Relaxed surfaces of Ni2TeTiRe2O14 (P-31c)

Miller indices refer to the conventional cell with roughly a = 5.1 Å, c = 23.0 Å. A slab's termination, or an adsorbate's site, needn't be the most stable one. Unless it was free, the lattice is the bulk crystal's, which may come from another functional.

A (0001) slab (4 Ni, 28 O, 4 Re, 2 Te and 2 Ti atoms), relaxed in r2SCAN+rVV10+U:
40
Lattice="5.0945 0 0 -2.5472 4.412 0 0 0 37.5806" pbc="T T F"
O 0 2.941 7.373
Re 0 2.941 9.065
O -0.674 1.445 9.648
O 1.633 3.106 9.648
O -0.959 4.273 9.648
Ni 0 0 10.895
O 3.284 0.025 12.019
O 0.927 1.556 12.019
O 3.431 2.832 12.019
Te 2.547 1.471 13.057
Ti 0 2.941 13.063
O 1.811 0.027 14.1
O 4.165 1.555 14.1
O 1.665 2.83 14.1
Ni 0 0 15.219
O 0.65 1.446 16.47
O -1.62 3.126 16.47
O 0.97 4.252 16.47
Re 0 2.941 17.069
O 2.547 1.471 18.809
O 0 2.941 18.771
Re 2.547 1.471 20.512
O 1.577 0.16 21.111
O 4.167 1.286 21.111
O 1.897 2.966 21.111
Ni 0 0 22.362
O 0.882 1.582 23.481
O -1.618 2.857 23.481
O 0.736 4.385 23.481
Ti 2.547 1.471 24.518
Te 0 2.941 24.523
O -0.884 1.58 25.562
O 1.621 2.856 25.562
O -0.737 4.387 25.562
Ni 0 0 26.686
O 3.506 0.139 27.933
O 0.914 1.306 27.933
O 3.221 2.967 27.933
Re 2.547 1.471 28.516
O 2.547 1.471 30.207

A (0001) slab (8 Ni, 56 O, 8 Re, 4 Te and 4 Ti atoms), relaxed in r2SCAN+rVV10+U with the first 42 atoms held:
80
Lattice="5.0945 0 0 -2.5472 4.412 0 0 0 60.4973" pbc="T T F"
O 2.547 1.471 18.808
O 0 2.941 18.772
Re 2.547 1.471 20.511
O 1.577 0.16 21.109
O 4.168 1.286 21.109
O 1.897 2.966 21.109
Ni 0 0 22.36
O 0.883 1.582 23.478
O -1.619 2.856 23.478
O 0.736 4.386 23.478
Ti 2.547 1.471 24.519
Te 0 2.941 24.519
O -0.883 1.582 25.561
O 1.619 2.856 25.561
O -0.736 4.386 25.561
Ni 0 0 26.679
O 3.517 0.16 27.93
O 0.927 1.286 27.93
O 3.198 2.966 27.93
Re 2.547 1.471 28.528
O 2.547 1.471 30.231
O 0 2.941 30.267
Re 0 2.941 31.969
O -0.65 1.446 32.568
O 1.62 3.126 32.568
O -0.97 4.252 32.568
Ni 0 0 33.819
O 3.283 0.026 34.937
O 0.928 1.556 34.937
O 3.43 2.83 34.937
Te 2.547 1.471 35.978
Ti 0 2.941 35.978
O 1.811 0.026 37.019
O 4.166 1.556 37.019
O 1.664 2.83 37.019
Ni 0 0 38.137
O 0.65 1.446 39.388
O -1.62 3.126 39.388
O 0.97 4.252 39.388
Re 0 2.941 39.987
O 2.547 1.471 41.725
O 0 2.941 41.689
O 0 2.941 7.377
Re 0 2.941 9.069
O -0.675 1.445 9.651
O 1.633 3.105 9.651
O -0.958 4.274 9.651
Ni 0 0 10.897
O 3.284 0.025 12.021
O 0.927 1.556 12.021
O 3.431 2.832 12.021
Te 2.547 1.471 13.059
Ti 0 2.941 13.065
O 1.811 0.027 14.102
O 4.165 1.555 14.102
O 1.665 2.83 14.102
Ni 0 0 15.22
O 0.65 1.446 16.471
O -1.62 3.126 16.471
O 0.97 4.252 16.471
Re 0 2.941 17.07
Re 2.547 1.471 43.427
O 1.577 0.16 44.026
O 4.167 1.286 44.026
O 1.897 2.966 44.026
Ni 0 0 45.277
O 0.882 1.582 46.395
O -1.618 2.857 46.395
O 0.736 4.385 46.395
Ti 2.547 1.471 47.432
Te 0 2.941 47.438
O -0.884 1.58 48.476
O 1.621 2.856 48.476
O -0.737 4.387 48.476
Ni 0 0 49.6
O 3.506 0.138 50.847
O 0.914 1.307 50.847
O 3.222 2.967 50.847
Re 2.547 1.471 51.429
O 2.547 1.471 53.12
